Relaxed surfaces of GeSi (F-43m)

Miller indices refer to the conventional cell with roughly a = 5.5 Å. A slab's termination, or an adsorbate's site, needn't be the most stable one. Unless it was free, the lattice is the bulk crystal's, which may come from another functional.

A (210) slab (26 Ge and 26 Si atoms), relaxed in r2SCAN:
52
Lattice="5.5511 0 0 0 12.4127 0 0 0 30.0365" pbc="T T F"
Ge 5.045 0.528 7.03
Ge 5.44 8.574 7.793
Ge 3.123 2.221 8.089
Si 4.463 10.819 8.065
Si 2.46 4.553 8.325
Si 4.001 6.494 8.742
Si 1.246 0.74 8.756
Ge 0.217 4.931 9.428
Ge 2.515 11.167 9.376
Si 1.181 9.201 9.876
Si 4.226 3.162 10.091
Ge 2.728 7.411 10.626
Ge 5.52 1.228 10.733
Si 4.075 11.761 11.229
Si 1.37 5.609 11.404
Ge 5.497 9.898 11.837
Ge 2.783 3.753 11.966
Si 4.096 8.07 12.492
Si 1.381 1.872 12.57
Ge 5.466 6.214 13.189
Ge 2.755 12.402 13.152
Si 1.335 10.545 13.706
Si 4.129 4.339 13.85
Ge 5.543 2.492 14.442
Ge 2.708 8.686 14.352
Si 4.152 0.621 15.018
Si 1.329 6.827 15.018
Ge 5.543 11.162 15.595
Ge 2.708 4.968 15.684
Si 4.129 9.315 16.186
Si 1.335 3.109 16.33
Ge 5.466 7.44 16.847
Ge 2.755 1.252 16.884
Si 4.096 5.584 17.545
Si 1.381 11.782 17.467
Ge 2.783 9.901 18.071
Ge 5.497 3.756 18.199
Si 1.37 8.045 18.632
Si 4.075 1.893 18.808
Ge 5.52 0.014 19.304
Ge 2.728 6.243 19.41
Si 4.226 10.492 19.946
Si 1.181 4.453 20.16
Ge 0.217 8.723 20.609
Ge 2.515 2.487 20.66
Si 1.246 0.501 21.281
Si 4.001 7.16 21.294
Si 2.46 9.101 21.712
Ge 3.123 11.433 21.948
Si 4.463 2.835 21.972
Ge 5.44 5.08 22.243
Ge 5.045 0.713 23.006

A (211) slab (28 Ge and 28 Si atoms), relaxed in r2SCAN with the first 24 atoms held:
56
Lattice="7.8505 0 0 0 9.6148 0 0 0 28.6305" pbc="T T F"
Ge 1.963 0 11.482
Ge 5.888 0 11.482
Si 1.963 7.211 11.482
Si 5.888 7.211 11.482
Si 0 4.006 12.616
Si 3.925 4.006 12.616
Ge 0 6.41 12.616
Ge 3.925 6.41 12.616
Si 1.963 0.801 13.749
Si 5.888 0.801 13.749
Ge 1.963 3.205 13.749
Ge 5.888 3.205 13.749
Ge 0 0 14.882
Ge 3.925 0 14.882
Si 0 7.211 14.882
Si 3.925 7.211 14.882
Si 1.963 4.006 16.015
Si 5.888 4.006 16.015
Ge 1.963 6.41 16.015
Ge 5.888 6.41 16.015
Si 0 0.801 17.148
Si 3.925 0.801 17.148
Ge 0 3.205 17.148
Ge 3.925 3.205 17.148
Ge 2.62 3.34 6.877
Ge 5.236 3.342 6.879
Si 2.136 1.163 7.559
Si 5.717 1.163 7.559
Si 3.928 6.947 7.704
Ge 0.001 0.122 8.055
Ge 3.927 9.314 8.073
Si 0.002 7.391 8.569
Si 1.988 3.96 9.169
Si 5.863 3.96 9.173
Ge 2.071 6.392 9.172
Ge 5.783 6.392 9.175
Si 3.925 0.807 10.321
Ge 0.002 3.222 10.314
Si 0 0.825 10.405
Ge 3.924 3.227 10.379
Si 5.891 7.187 18.249
Ge 1.962 0.011 18.293
Si 1.948 7.234 18.311
Ge 5.892 9.613 18.264
Ge 3.915 6.402 19.416
Ge 7.827 6.38 19.414
Si 0.175 3.978 19.46
Si 3.766 3.997 19.484
Ge 5.891 3.147 20.042
Si 2.071 0.827 20.571
Si 5.798 0.845 20.584
Ge 1.956 3.259 20.974
Si 4.841 7.781 21.131
Ge 7.838 9.417 21.159
Si 7.104 7.247 21.58
Ge 3.937 0.156 22.033

A (211) slab (14 Ge and 14 Si atoms), relaxed in r2SCAN with the first 14 atoms held:
28
Lattice="3.9252 0 0 0 9.6148 0 0 0 29.7637" pbc="T T F"
Ge 1.963 0 11.482
Si 1.963 7.211 11.482
Si 0 4.006 12.616
Ge 0 6.41 12.616
Si 1.963 0.801 13.749
Ge 1.963 3.205 13.749
Ge 0 0 14.882
Si 0 7.211 14.882
Si 1.963 4.006 16.015
Ge 1.963 6.41 16.015
Si 0 0.801 17.148
Ge 0 3.205 17.148
Ge 1.963 0 18.281
Si 1.963 7.211 18.281
Si 0 7.329 7.845
Ge 0 0.258 8.035
Si 1.963 1.671 8.031
Ge 1.963 6.511 9.061
Si 1.963 3.89 9.15
Si 0 0.867 10.405
Ge 0 3.26 10.391
Si 0 3.936 19.417
Ge 0 6.377 19.361
Si 1.963 0.75 20.666
Ge 1.963 3.391 20.723
Ge 0 9.041 21.29
Si 0 6.669 21.788
Ge 1.963 5.401 22.632

A (211) slab (14 Ge and 14 Si atoms), relaxed in r2SCAN with the first 14 atoms held:
28
Lattice="3.9252 0 0 0 9.6148 0 0 0 29.7637" pbc="T T F"
Ge 1.963 0 11.482
Si 1.963 7.211 11.482
Si 0 4.006 12.616
Ge 0 6.41 12.616
Si 1.963 0.801 13.749
Ge 1.963 3.205 13.749
Ge 0 0 14.882
Si 0 7.211 14.882
Si 1.963 4.006 16.015
Ge 1.963 6.41 16.015
Si 0 0.801 17.148
Ge 0 3.205 17.148
Ge 1.963 0 18.281
Si 1.963 7.211 18.281
Si 0 7.355 7.842
Si 1.963 1.702 7.946
Ge 0 0.284 8.045
Si 1.963 3.893 9.145
Ge 1.963 6.521 9.055
Si 0 0.872 10.409
Ge 0 3.267 10.389
Si 0 3.933 19.417
Ge 0 6.371 19.358
Si 1.963 0.755 20.668
Ge 1.963 3.389 20.725
Ge 0 9.05 21.296
Si 0 6.674 21.781
Ge 1.963 5.404 22.627

A (210) slab (36 Ge and 36 Si atoms), relaxed in r2SCAN with the first 18 atoms held:
72
Lattice="5.5511 0 0 0 12.4127 0 0 0 36.2429" pbc="T T F"
Ge 2.776 4.965 15.639
Ge 0 11.171 15.639
Si 1.388 3.103 16.26
Si 4.163 9.31 16.26
Ge 2.776 1.241 16.88
Ge 0 7.448 16.88
Si 4.163 5.586 17.501
Si 1.388 11.792 17.501
Ge 0 3.724 18.121
Ge 2.776 9.93 18.121
Si 4.163 1.862 18.742
Si 1.388 8.068 18.742
Ge 0 0 19.363
Ge 2.776 6.206 19.363
Si 1.388 4.344 19.983
Si 4.163 10.551 19.983
Ge 2.776 2.483 20.604
Ge 0 8.689 20.604
Ge 5.084 0.514 7.023
Ge 5.487 8.566 7.807
Ge 3.158 2.222 8.074
Si 4.509 10.809 8.068
Si 2.501 4.557 8.325
Si 1.285 0.733 8.749
Si 4.046 6.501 8.75
Ge 0.258 4.938 9.429
Ge 2.561 11.164 9.378
Si 1.224 9.205 9.891
Si 4.267 3.162 10.076
Ge 2.775 7.419 10.637
Ge 0.002 1.222 10.72
Si 4.115 11.754 11.237
Si 1.415 5.616 11.404
Ge 2.822 3.75 11.948
Ge 5.545 9.9 11.86
Si 1.42 1.863 12.548
Si 4.139 8.079 12.511
Ge 5.518 6.224 13.194
Ge 2.783 12.394 13.153
Si 1.366 10.546 13.75
Si 4.184 4.337 13.813
Ge 0.022 2.476 14.406
Ge 2.765 8.697 14.387
Si 4.171 0.617 15.014
Si 1.387 6.836 15.025
Si 1.396 0.625 21.228
Si 4.162 6.818 21.218
Ge 2.797 11.178 21.837
Ge 5.541 4.957 21.856
Si 1.408 9.317 22.43
Si 4.141 3.108 22.493
Ge 2.742 7.43 23.049
Ge 0.008 1.26 23.09
Si 1.363 5.575 23.732
Si 4.196 11.791 23.695
Ge 0.047 9.904 24.295
Ge 2.769 3.754 24.383
Si 4.191 8.038 24.839
Si 1.339 1.9 25.006
Ge 2.777 0.019 25.522
Ge 0 6.235 25.606
Si 1.491 10.492 26.167
Si 3.999 4.449 26.352
Ge 3.033 8.716 26.813
Ge 5.336 2.49 26.864
Si 4.06 0.508 27.494
Si 1.271 7.153 27.493
Si 5.277 9.097 27.918
Si 1.734 2.845 28.175
Ge 0.382 11.432 28.169
Ge 2.711 5.088 28.436
Ge 2.309 0.728 29.219

A (211) slab (38 Ge and 38 Si atoms), relaxed in r2SCAN with the first 20 atoms held:
76
Lattice="7.8505 0 0 0 9.6148 0 0 0 34.2961" pbc="T T F"
Ge 0 0 14.882
Ge 3.925 0 14.882
Si 0 7.211 14.882
Si 3.925 7.211 14.882
Si 1.963 4.006 16.015
Si 5.888 4.006 16.015
Ge 1.963 6.41 16.015
Ge 5.888 6.41 16.015
Si 0 0.801 17.148
Si 3.925 0.801 17.148
Ge 0 3.205 17.148
Ge 3.925 3.205 17.148
Ge 1.963 0 18.281
Ge 5.888 0 18.281
Si 1.963 7.211 18.281
Si 5.888 7.211 18.281
Si 0 4.006 19.414
Si 3.925 4.006 19.414
Ge 0 6.41 19.414
Ge 3.925 6.41 19.414
Ge 2.619 3.331 6.887
Ge 5.231 3.331 6.887
Si 2.135 1.155 7.572
Si 5.716 1.155 7.572
Si 3.926 6.94 7.702
Ge 0 0.115 8.074
Ge 3.925 9.305 8.081
Si 0 7.383 8.569
Si 1.994 3.946 9.18
Si 5.856 3.946 9.181
Ge 2.068 6.378 9.167
Ge 5.783 6.378 9.167
Si 3.925 0.812 10.324
Ge 0 3.201 10.304
Si 0 0.803 10.432
Ge 3.925 3.231 10.414
Si 1.963 7.203 11.47
Si 5.888 7.203 11.47
Ge 1.985 9.605 11.5
Ge 5.865 9.605 11.5
Si 0 4.006 12.588
Ge 0 6.413 12.607
Ge 3.925 6.396 12.615
Si 3.925 3.997 12.665
Si 1.965 0.806 13.76
Si 5.885 0.806 13.76
Ge 1.949 3.207 13.755
Ge 5.902 3.208 13.755
Si 1.974 0.803 20.539
Si 5.864 0.805 20.539
Ge 1.965 3.204 20.539
Ge 5.886 3.207 20.539
Ge 7.843 -0.001 21.604
Ge 3.918 0.009 21.72
Si 0.003 7.217 21.68
Si 3.933 7.221 21.692
Si 1.977 4.011 22.801
Si 5.886 4.014 22.804
Ge 1.962 6.407 22.808
Ge 5.904 6.419 22.84
Si 0.004 0.769 23.854
Ge 0.009 3.196 23.901
Si 3.907 0.839 23.999
Ge 3.93 3.23 23.963
Ge 5.893 0.01 25.064
Si 2.125 7.192 25.117
Ge 1.923 9.593 25.067
Si 5.724 7.222 25.172
Ge 7.844 6.357 25.71
Si 4.032 4.046 26.239
Si 7.761 4.045 26.222
Ge 3.9 6.478 26.637
Si 6.806 1.392 26.787
Ge 1.949 3.01 26.812
Si 1.21 0.841 27.238
Ge 5.905 3.378 27.696
